Relaxed structures from a DFT study of a free-standing 0.99 nm thick (110) film of CuAl2 (I4/mcm); 9 atomic layers, both faces Al-terminated and cut 1.35 Å above the next Al layer

They can include metastable forms, forms that only their symmetry keeps from distorting, and reference structures, such as a clean host or a free molecule. Many lattices were held, and may come from another functional.

A film (10 Al and 4 Cu atoms), relaxed in PBEsol:
14
Lattice="4.7938 0 0 2.3969 4.2391 0 0 0 23.5" pbc="T T F"
Al 4.794 0.752 7.492
Al 4.794 3.487 7.492
Al 2.397 2.12 8.729
Cu 1.198 0 9.645
Cu 3.595 0 9.645
Al 4.794 2.12 10.379
Al 2.397 0.778 11.75
Al 2.397 3.461 11.75
Al 4.794 2.12 13.121
Cu 1.198 0 13.855
Cu 3.595 0 13.855
Al 2.397 2.12 14.771
Al 4.794 0.752 16.008
Al 4.794 3.487 16.008

A film (10 Al and 4 Cu atoms), relaxed in r2SCAN:
14
Lattice="4.7938 0 0 2.3969 4.2391 0 0 0 23.5" pbc="T T F"
Al 4.794 0.752 7.503
Al 4.794 3.487 7.503
Al 2.397 2.12 8.732
Cu 1.198 0 9.645
Cu 3.595 0 9.645
Al 4.794 2.12 10.365
Al 2.397 0.774 11.75
Al 2.397 3.465 11.75
Al 4.794 2.12 13.135
Cu 1.198 0 13.855
Cu 3.595 0 13.855
Al 2.397 2.12 14.768
Al 4.794 0.752 15.997
Al 4.794 3.487 15.997
